Relaxed structures from a DFT study of the reaction In (adatom) + Si (top layer) → In (top layer) + Si (adatom) (incorporation of an adatom) on clean Si(001)-2×1, strained by +3.0% in its plane

They can include metastable forms and reference structures, such as a clean host or a free molecule. Learned potentials proposed many of the starting structures, and made any amorphous part.

A slab (H32InSi112, net moment 1 μB), relaxed in r2SCAN+rVV10 with the first 64 atoms held:
145
Lattice="15.836 0 0 0 15.836 0 0 0 25" pbc="T T F"
H 1.98 0.826 6
H 5.939 0.826 6
H 9.898 0.826 6
H 13.857 0.826 6
H 1.98 3.134 6
H 5.939 3.134 6
H 9.898 3.134 6
H 13.857 3.134 6
H 1.98 4.785 6
H 5.939 4.785 6
H 9.898 4.785 6
H 13.857 4.785 6
H 1.98 7.093 6
H 5.939 7.093 6
H 9.898 7.093 6
H 13.857 7.093 6
H 1.98 8.743 6
H 5.939 8.743 6
H 9.898 8.743 6
H 13.857 8.743 6
H 1.98 11.052 6
H 5.939 11.052 6
H 9.898 11.052 6
H 13.857 11.052 6
H 1.98 12.703 6
H 5.939 12.703 6
H 9.898 12.703 6
H 13.857 12.703 6
H 1.98 15.011 6
H 5.939 15.011 6
H 9.898 15.011 6
H 13.857 15.011 6
Si 1.98 1.98 6.942
Si 5.939 1.98 6.942
Si 9.898 1.98 6.942
Si 13.857 1.98 6.942
Si 1.98 5.939 6.942
Si 5.939 5.939 6.942
Si 9.898 5.939 6.942
Si 13.857 5.939 6.942
Si 1.98 9.898 6.942
Si 5.939 9.898 6.942
Si 9.898 9.898 6.942
Si 13.857 9.898 6.942
Si 1.98 13.857 6.942
Si 5.939 13.857 6.942
Si 9.898 13.857 6.942
Si 13.857 13.857 6.942
Si 0 1.98 8.273
Si 3.959 1.98 8.273
Si 7.918 1.98 8.273
Si 11.877 1.98 8.273
Si 0 5.939 8.273
Si 3.959 5.939 8.273
Si 7.918 5.939 8.273
Si 11.877 5.939 8.273
Si 0 9.898 8.273
Si 3.959 9.898 8.273
Si 7.918 9.898 8.273
Si 11.877 9.898 8.273
Si 0 13.857 8.273
Si 3.959 13.857 8.273
Si 7.918 13.857 8.273
Si 11.877 13.857 8.273
Si 3.969 0 9.605
Si 11.898 0 9.602
Si 15.794 0.002 9.605
Si 3.986 3.955 9.598
Si 7.908 3.958 9.605
Si 11.919 3.958 9.597
Si 15.823 3.957 9.599
Si 3.989 7.919 9.599
Si 7.881 7.921 9.604
Si 11.892 7.92 9.609
Si 15.791 7.917 9.595
Si 4.002 11.883 9.587
Si 7.905 11.873 9.614
Si 11.923 11.873 9.604
Si 15.817 11.882 9.59
Si 7.857 15.834 9.59
Si 1.969 7.922 10.819
Si 1.996 11.88 10.815
Si 9.864 15.833 10.807
Si 1.959 0.009 10.855
Si 1.989 3.979 10.861
Si 9.926 3.975 10.859
Si 9.879 7.919 10.862
Si 9.927 11.857 10.863
Si 5.944 3.928 10.991
Si 13.875 3.936 10.999
Si 5.935 7.921 11.026
Si 13.845 7.916 11.019
Si 5.94 11.893 11.013
Si 13.886 11.883 11.013
Si 5.913 15.826 11.024
Si 13.843 15.834 11.031
Si 1.969 1.998 12.146
Si 9.898 1.967 12.11
Si 1.972 5.973 12.132
Si 1.997 9.898 12.081
Si 1.997 13.851 12.115
Si 9.898 13.865 12.114
Si 9.912 5.955 12.175
Si 9.913 9.878 12.181
Si 5.927 5.895 12.345
Si 5.958 1.964 12.402
Si 13.858 1.975 12.411
Si 13.838 5.907 12.354
Si 5.886 9.928 12.388
Si 13.868 9.911 12.388
Si 5.941 13.859 12.422
Si 13.861 13.852 12.406
Si 8.045 1.816 13.636
Si 0.113 1.937 13.634
Si 3.867 2.024 13.611
Si 11.763 2.057 13.618
Si 7.954 5.812 13.606
Si 11.805 5.884 13.63
Si 0.067 5.965 13.562
Si 3.868 5.963 13.577
Si 0.141 9.873 13.583
Si 11.812 9.942 13.641
Si 3.786 9.987 13.608
Si 7.944 10.02 13.615
Si 3.843 13.746 13.634
Si 11.767 13.772 13.622
Si 0.126 13.927 13.609
Si 8.041 14.01 13.638
Si 8.965 3.844 14.285
Si 1.07 11.894 14.334
Si 8.964 11.983 14.293
Si 2.973 15.814 14.333
Si 10.876 15.832 14.351
Si 0.819 3.98 14.581
Si 3.14 4.005 14.698
Si 3.294 7.945 14.737
In 8.92 7.916 14.735
Si 0.7 7.894 14.779
Si 11.503 7.911 14.823
Si 0.743 0.003 14.877
Si 11.186 3.958 14.943
Si 11.188 11.872 14.948
Si 3.286 11.864 15.01
Si 8.638 15.831 15.05
Si 2.048 6.934 16.376

A slab (H32InSi112, net moment 1 μB), relaxed in r2SCAN+rVV10 with the first 64 atoms held:
145
Lattice="15.836 0 0 0 15.836 0 0 0 25" pbc="T T F"
H 1.98 0.826 6
H 5.939 0.826 6
H 9.898 0.826 6
H 13.857 0.826 6
H 1.98 3.134 6
H 5.939 3.134 6
H 9.898 3.134 6
H 13.857 3.134 6
H 1.98 4.785 6
H 5.939 4.785 6
H 9.898 4.785 6
H 13.857 4.785 6
H 1.98 7.093 6
H 5.939 7.093 6
H 9.898 7.093 6
H 13.857 7.093 6
H 1.98 8.743 6
H 5.939 8.743 6
H 9.898 8.743 6
H 13.857 8.743 6
H 1.98 11.052 6
H 5.939 11.052 6
H 9.898 11.052 6
H 13.857 11.052 6
H 1.98 12.703 6
H 5.939 12.703 6
H 9.898 12.703 6
H 13.857 12.703 6
H 1.98 15.011 6
H 5.939 15.011 6
H 9.898 15.011 6
H 13.857 15.011 6
Si 1.98 1.98 6.942
Si 5.939 1.98 6.942
Si 9.898 1.98 6.942
Si 13.857 1.98 6.942
Si 1.98 5.939 6.942
Si 5.939 5.939 6.942
Si 9.898 5.939 6.942
Si 13.857 5.939 6.942
Si 1.98 9.898 6.942
Si 5.939 9.898 6.942
Si 9.898 9.898 6.942
Si 13.857 9.898 6.942
Si 1.98 13.857 6.942
Si 5.939 13.857 6.942
Si 9.898 13.857 6.942
Si 13.857 13.857 6.942
Si 0 1.98 8.273
Si 3.959 1.98 8.273
Si 7.918 1.98 8.273
Si 11.877 1.98 8.273
Si 0 5.939 8.273
Si 3.959 5.939 8.273
Si 7.918 5.939 8.273
Si 11.877 5.939 8.273
Si 0 9.898 8.273
Si 3.959 9.898 8.273
Si 7.918 9.898 8.273
Si 11.877 9.898 8.273
Si 0 13.857 8.273
Si 3.959 13.857 8.273
Si 7.918 13.857 8.273
Si 11.877 13.857 8.273
Si 3.994 0.001 9.593
Si 7.894 0.002 9.597
Si 11.917 0.003 9.6
Si 3.984 3.96 9.605
Si 7.882 3.965 9.61
Si 11.89 3.966 9.607
Si 15.792 3.955 9.582
Si 3.999 7.914 9.589
Si 7.904 7.91 9.613
Si 11.911 7.914 9.617
Si 15.822 7.914 9.592
Si 3.973 11.884 9.593
Si 7.881 11.873 9.608
Si 11.902 11.877 9.595
Si 15.801 11.882 9.591
Si 15.809 15.832 9.608
Si 1.993 0.007 10.839
Si 1.955 3.959 10.819
Si 1.999 7.908 10.832
Si 1.963 11.879 10.836
Si 9.9 11.851 10.843
Si 9.909 15.83 10.833
Si 9.884 3.998 10.867
Si 9.908 7.922 10.888
Si 5.943 0.01 11.008
Si 5.929 3.972 11.035
Si 13.853 3.95 11
Si 5.943 7.902 11.001
Si 13.887 7.902 11.006
Si 5.91 11.887 11.012
Si 13.855 11.874 11.001
Si 13.858 15.822 11.037
Si 1.974 1.989 12.108
Si 9.893 1.991 12.111
Si 1.982 5.929 12.107
Si 1.989 9.897 12.111
Si 9.894 13.843 12.104
Si 1.989 13.855 12.12
Si 9.881 5.941 12.232
Si 9.91 9.903 12.169
Si 5.884 9.884 12.343
Si 5.914 1.982 12.399
Si 13.889 1.98 12.392
Si 5.94 5.95 12.423
Si 13.904 5.913 12.378
Si 13.854 9.894 12.355
Si 13.817 13.829 12.419
Si 5.92 13.879 12.392
Si 7.937 10.05 13.523
Si 3.827 1.902 13.618
Si 8.012 1.987 13.597
Si 11.792 1.955 13.579
Si 0.131 2.101 13.632
Si 0.136 5.812 13.621
Si 3.837 6.023 13.613
Si 3.834 9.789 13.601
Si 11.825 9.788 13.615
Si 0.095 9.904 13.57
Si 0.093 13.835 13.593
Si 11.696 13.779 13.646
Si 8.032 13.938 13.564
Si 3.839 13.964 13.617
Si 7.985 6.041 13.725
Si 11.879 6.091 13.65
Si 1.023 0.043 14.308
Si 2.939 3.965 14.317
Si 1.028 7.868 14.299
Si 11.045 4.037 14.375
Si 3.15 11.873 14.43
Si 8.748 4 14.528
Si 0.86 11.865 14.631
Si 8.731 0.038 14.677
Si 8.562 11.95 14.663
Si 11.043 15.823 14.661
Si 11.109 11.735 14.789
In 9.127 8.175 14.927
Si 3.242 0.015 14.964
Si 0.712 3.961 15.026
Si 3.247 7.906 14.958
Si 11.728 7.939 15.116
Si 9.638 10.847 16.38

A slab (H32InSi112, net moment 1 μB), relaxed in r2SCAN+rVV10 with the first 64 atoms held:
145
Lattice="15.836 0 0 0 15.836 0 0 0 25" pbc="T T F"
H 1.98 0.826 6
H 5.939 0.826 6
H 9.898 0.826 6
H 13.857 0.826 6
H 1.98 3.134 6
H 5.939 3.134 6
H 9.898 3.134 6
H 13.857 3.134 6
H 1.98 4.785 6
H 5.939 4.785 6
H 9.898 4.785 6
H 13.857 4.785 6
H 1.98 7.093 6
H 5.939 7.093 6
H 9.898 7.093 6
H 13.857 7.093 6
H 1.98 8.743 6
H 5.939 8.743 6
H 9.898 8.743 6
H 13.857 8.743 6
H 1.98 11.052 6
H 5.939 11.052 6
H 9.898 11.052 6
H 13.857 11.052 6
H 1.98 12.703 6
H 5.939 12.703 6
H 9.898 12.703 6
H 13.857 12.703 6
H 1.98 15.011 6
H 5.939 15.011 6
H 9.898 15.011 6
H 13.857 15.011 6
Si 1.98 1.98 6.942
Si 5.939 1.98 6.942
Si 9.898 1.98 6.942
Si 13.857 1.98 6.942
Si 1.98 5.939 6.942
Si 5.939 5.939 6.942
Si 9.898 5.939 6.942
Si 13.857 5.939 6.942
Si 1.98 9.898 6.942
Si 5.939 9.898 6.942
Si 9.898 9.898 6.942
Si 13.857 9.898 6.942
Si 1.98 13.857 6.942
Si 5.939 13.857 6.942
Si 9.898 13.857 6.942
Si 13.857 13.857 6.942
Si 0 1.98 8.273
Si 3.959 1.98 8.273
Si 7.918 1.98 8.273
Si 11.877 1.98 8.273
Si 0 5.939 8.273
Si 3.959 5.939 8.273
Si 7.918 5.939 8.273
Si 11.877 5.939 8.273
Si 0 9.898 8.273
Si 3.959 9.898 8.273
Si 7.918 9.898 8.273
Si 11.877 9.898 8.273
Si 0 13.857 8.273
Si 3.959 13.857 8.273
Si 7.918 13.857 8.273
Si 11.877 13.857 8.273
Si 7.889 0.002 9.586
Si 11.933 0.002 9.583
Si 3.964 3.961 9.586
Si 7.869 3.962 9.601
Si 11.893 3.962 9.605
Si 15.789 3.964 9.58
Si 4.018 7.917 9.609
Si 7.915 7.907 9.626
Si 11.912 7.908 9.622
Si 15.822 7.919 9.6
Si 3.975 11.881 9.597
Si 7.878 11.876 9.614
Si 11.893 11.876 9.606
Si 15.792 11.883 9.602
Si 3.998 15.833 9.59
Si 15.826 15.834 9.593
Si 2 0.01 10.836
Si 1.948 3.965 10.816
Si 9.874 3.963 10.848
Si 2.005 7.913 10.836
Si 1.962 11.879 10.838
Si 9.918 15.822 10.788
Si 9.921 7.88 10.908
Si 9.889 11.846 10.865
Si 5.943 -0.002 11.004
Si 13.884 0.01 11.003
Si 5.898 3.972 10.996
Si 13.853 3.984 10.997
Si 5.971 7.911 11.048
Si 13.881 7.924 11.021
Si 5.913 11.876 11.026
Si 13.837 11.889 11.025
Si 9.903 1.946 12.065
Si 1.975 1.994 12.101
Si 1.973 5.934 12.108
Si 1.993 9.902 12.121
Si 1.994 13.857 12.117
Si 9.887 13.871 12.094
Si 9.865 5.867 12.242
Si 9.881 9.882 12.194
Si 5.888 1.993 12.345
Si 13.92 2.003 12.346
Si 5.928 5.909 12.418
Si 13.878 5.944 12.403
Si 5.942 9.906 12.414
Si 13.831 9.911 12.396
Si 5.935 13.869 12.4
Si 13.833 13.888 12.402
Si 7.994 1.928 13.486
Si 11.83 1.995 13.498
Si 3.828 1.91 13.605
Si 0.134 2.112 13.623
Si 0.127 5.824 13.626
Si 3.83 6.016 13.61
Si 3.847 9.8 13.612
Si 0.095 9.914 13.583
Si 8.053 13.798 13.582
Si 0.1 13.853 13.589
Si 11.719 13.95 13.623
Si 3.845 13.965 13.615
Si 7.956 5.757 13.711
Si 11.848 6.151 13.705
Si 11.784 9.772 13.677
Si 7.994 10.015 13.652
Si 1.033 0.058 14.301
Si 2.927 3.965 14.313
Si 11.001 4.058 14.256
Si 1.026 7.876 14.307
Si 10.867 11.856 14.326
Si 3.14 11.882 14.429
Si 0.852 11.881 14.637
Si 8.549 -0.002 14.665
Si 11.14 0.141 14.811
Si 8.739 3.776 14.752
In 8.983 7.889 14.775
Si 8.643 11.921 14.868
Si 3.253 0.024 14.955
Si 0.701 3.966 15.027
Si 3.248 7.908 14.95
Si 11.585 7.956 15.238
Si 9.657 1.204 16.268

A slab (H32InSi112, net moment 1 μB), relaxed in r2SCAN+rVV10 with the first 64 atoms held:
145
Lattice="15.836 0 0 0 15.836 0 0 0 25" pbc="T T F"
H 1.98 0.826 6
H 5.939 0.826 6
H 9.898 0.826 6
H 13.857 0.826 6
H 1.98 3.134 6
H 5.939 3.134 6
H 9.898 3.134 6
H 13.857 3.134 6
H 1.98 4.785 6
H 5.939 4.785 6
H 9.898 4.785 6
H 13.857 4.785 6
H 1.98 7.093 6
H 5.939 7.093 6
H 9.898 7.093 6
H 13.857 7.093 6
H 1.98 8.743 6
H 5.939 8.743 6
H 9.898 8.743 6
H 13.857 8.743 6
H 1.98 11.052 6
H 5.939 11.052 6
H 9.898 11.052 6
H 13.857 11.052 6
H 1.98 12.703 6
H 5.939 12.703 6
H 9.898 12.703 6
H 13.857 12.703 6
H 1.98 15.011 6
H 5.939 15.011 6
H 9.898 15.011 6
H 13.857 15.011 6
Si 1.98 1.98 6.942
Si 5.939 1.98 6.942
Si 9.898 1.98 6.942
Si 13.857 1.98 6.942
Si 1.98 5.939 6.942
Si 5.939 5.939 6.942
Si 9.898 5.939 6.942
Si 13.857 5.939 6.942
Si 1.98 9.898 6.942
Si 5.939 9.898 6.942
Si 9.898 9.898 6.942
Si 13.857 9.898 6.942
Si 1.98 13.857 6.942
Si 5.939 13.857 6.942
Si 9.898 13.857 6.942
Si 13.857 13.857 6.942
Si 0 1.98 8.273
Si 3.959 1.98 8.273
Si 7.918 1.98 8.273
Si 11.877 1.98 8.273
Si 0 5.939 8.273
Si 3.959 5.939 8.273
Si 7.918 5.939 8.273
Si 11.877 5.939 8.273
Si 0 9.898 8.273
Si 3.959 9.898 8.273
Si 7.918 9.898 8.273
Si 11.877 9.898 8.273
Si 0 13.857 8.273
Si 3.959 13.857 8.273
Si 7.918 13.857 8.273
Si 11.877 13.857 8.273
Si 3.97 -0.001 9.6
Si 7.864 0.004 9.601
Si 11.898 0.001 9.596
Si 15.772 0.006 9.599
Si 4.004 3.949 9.581
Si 7.902 3.96 9.604
Si 11.925 3.959 9.602
Si 15.822 3.952 9.594
Si 3.976 7.923 9.597
Si 7.875 7.918 9.611
Si 11.886 7.918 9.613
Si 15.786 7.923 9.584
Si 4.022 11.879 9.593
Si 7.914 11.871 9.616
Si 11.919 11.87 9.615
Si 15.828 11.884 9.594
Si 1.942 0.001 10.821
Si 9.882 0.004 10.819
Si 2.006 3.954 10.816
Si 9.922 3.972 10.846
Si 1.951 7.924 10.815
Si 2.017 11.885 10.817
Si 9.872 7.905 10.873
Si 9.922 11.832 10.887
Si 13.823 0.019 11.041
Si 5.939 3.935 11.001
Si 13.885 3.954 11.016
Si 5.913 7.934 11.024
Si 13.851 7.937 11.007
Si 5.963 11.877 11.03
Si 13.893 11.9 11.015
Si 5.908 15.827 11.03
Si 1.968 1.979 12.106
Si 9.867 1.98 12.11
Si 1.974 5.939 12.091
Si 1.99 9.904 12.098
Si 1.979 13.86 12.108
Si 9.889 13.856 12.11
Si 9.905 5.932 12.162
Si 9.901 9.849 12.224
Si 5.86 5.921 12.34
Si 5.925 1.965 12.414
Si 13.836 2.002 12.443
Si 13.901 5.943 12.355
Si 5.941 9.91 12.427
Si 13.895 9.929 12.381
Si 5.936 13.852 12.419
Si 13.865 13.876 12.412
Si 7.921 5.744 13.508
Si 8.043 1.801 13.601
Si 0.118 1.882 13.633
Si 3.822 2.072 13.62
Si 3.81 5.831 13.605
Si 0.131 6.038 13.6
Si 11.856 5.996 13.575
Si 0.14 9.814 13.602
Si 3.833 10.008 13.618
Si 11.842 9.966 13.619
Si 3.83 13.762 13.627
Si 11.758 13.814 13.606
Si 8.039 13.949 13.624
Si 0.128 13.965 13.627
Si 11.701 2.089 13.666
Si 7.988 9.844 13.734
Si 2.941 -0.001 14.337
Si 1.006 3.958 14.325
Si 2.956 7.924 14.311
Si 1.013 11.89 14.33
Si 8.931 11.893 14.3
Si 10.804 0.018 14.355
Si 8.545 3.838 14.633
Si 11.084 4.12 14.82
Si 11.549 7.965 14.812
In 8.982 7.661 14.926
Si 0.732 7.924 14.943
Si 11.161 11.89 14.862
Si 0.714 0.003 14.998
Si 3.23 3.957 14.974
Si 3.237 11.883 14.986
Si 8.584 15.803 15.013
Si 9.536 5.011 16.349

A slab (H32InSi112, net moment 1 μB), relaxed in r2SCAN+rVV10 with the first 64 atoms held:
145
Lattice="15.836 0 0 0 15.836 0 0 0 25" pbc="T T F"
H 1.98 0.826 6
H 5.939 0.826 6
H 9.898 0.826 6
H 13.857 0.826 6
H 1.98 3.134 6
H 5.939 3.134 6
H 9.898 3.134 6
H 13.857 3.134 6
H 1.98 4.785 6
H 5.939 4.785 6
H 9.898 4.785 6
H 13.857 4.785 6
H 1.98 7.093 6
H 5.939 7.093 6
H 9.898 7.093 6
H 13.857 7.093 6
H 1.98 8.743 6
H 5.939 8.743 6
H 9.898 8.743 6
H 13.857 8.743 6
H 1.98 11.052 6
H 5.939 11.052 6
H 9.898 11.052 6
H 13.857 11.052 6
H 1.98 12.703 6
H 5.939 12.703 6
H 9.898 12.703 6
H 13.857 12.703 6
H 1.98 15.011 6
H 5.939 15.011 6
H 9.898 15.011 6
H 13.857 15.011 6
Si 1.98 1.98 6.942
Si 5.939 1.98 6.942
Si 9.898 1.98 6.942
Si 13.857 1.98 6.942
Si 1.98 5.939 6.942
Si 5.939 5.939 6.942
Si 9.898 5.939 6.942
Si 13.857 5.939 6.942
Si 1.98 9.898 6.942
Si 5.939 9.898 6.942
Si 9.898 9.898 6.942
Si 13.857 9.898 6.942
Si 1.98 13.857 6.942
Si 5.939 13.857 6.942
Si 9.898 13.857 6.942
Si 13.857 13.857 6.942
Si 0 1.98 8.273
Si 3.959 1.98 8.273
Si 7.918 1.98 8.273
Si 11.877 1.98 8.273
Si 0 5.939 8.273
Si 3.959 5.939 8.273
Si 7.918 5.939 8.273
Si 11.877 5.939 8.273
Si 0 9.898 8.273
Si 3.959 9.898 8.273
Si 7.918 9.898 8.273
Si 11.877 9.898 8.273
Si 0 13.857 8.273
Si 3.959 13.857 8.273
Si 7.918 13.857 8.273
Si 11.877 13.857 8.273
Si 3.978 3.963 9.581
Si 7.883 3.969 9.587
Si 11.917 3.963 9.602
Si 15.817 3.963 9.59
Si 3.999 7.911 9.622
Si 7.893 7.915 9.623
Si 11.891 7.912 9.619
Si 15.803 7.919 9.591
Si 4.001 11.878 9.582
Si 7.917 11.883 9.622
Si 11.906 11.883 9.623
Si 15.801 11.886 9.615
Si 3.969 15.827 9.587
Si 7.879 15.831 9.596
Si 11.91 15.833 9.585
Si 15.806 15.826 9.577
Si 9.901 0.005 10.817
Si 1.987 3.962 10.835
Si 9.892 4.012 10.82
Si 1.969 7.927 10.839
Si 2.001 11.876 10.818
Si 1.96 15.819 10.832
Si 9.886 7.908 10.903
Si 9.921 11.893 10.912
Si 5.921 3.966 10.978
Si 13.882 3.974 11.009
Si 13.859 7.933 11.005
Si 5.94 11.862 10.998
Si 5.907 15.804 10.993
Si 13.867 15.804 10.977
Si 5.956 7.899 11.067
Si 13.85 11.894 11.059
Si 9.854 2.01 12.021
Si 1.951 1.977 12.1
Si 1.97 5.938 12.124
Si 1.985 9.908 12.111
Si 1.972 13.843 12.111
Si 9.906 5.911 12.217
Si 9.912 9.904 12.214
Si 9.914 13.914 12.189
Si 13.926 1.942 12.3
Si 5.876 1.974 12.3
Si 5.988 5.874 12.438
Si 13.865 5.96 12.385
Si 5.925 9.913 12.409
Si 13.853 9.901 12.407
Si 5.885 13.828 12.382
Si 13.844 13.895 12.45
Si 7.946 1.9 13.443
Si 11.811 2.039 13.38
Si 0.116 1.861 13.602
Si 3.833 1.985 13.568
Si 3.866 5.906 13.594
Si 0.108 6.046 13.606
Si 0.118 9.822 13.604
Si 7.981 9.925 13.648
Si 3.834 10.021 13.626
Si 3.819 13.721 13.633
Si 7.968 13.847 13.583
Si 0.121 13.942 13.626
Si 11.817 6.142 13.651
Si 11.813 9.749 13.69
Si 8.055 5.738 13.76
Si 11.755 14.012 13.753
Si 2.948 7.959 14.3
Si 1.011 11.877 14.319
Si 2.918 15.777 14.296
Si 0.796 3.955 14.417
Si 11.034 11.875 14.412
Si 11.329 3.987 14.53
Si 8.544 0.011 14.623
Si 3.084 3.946 14.639
Si 8.763 11.902 14.564
Si 8.772 3.662 14.726
Si 10.876 0.34 14.77
In 9.116 7.876 14.819
Si 0.727 7.935 14.93
Si 3.239 11.869 15.034
Si 0.704 15.823 14.977
Si 11.7 7.925 15.261
Si 10.379 2.564 16.081
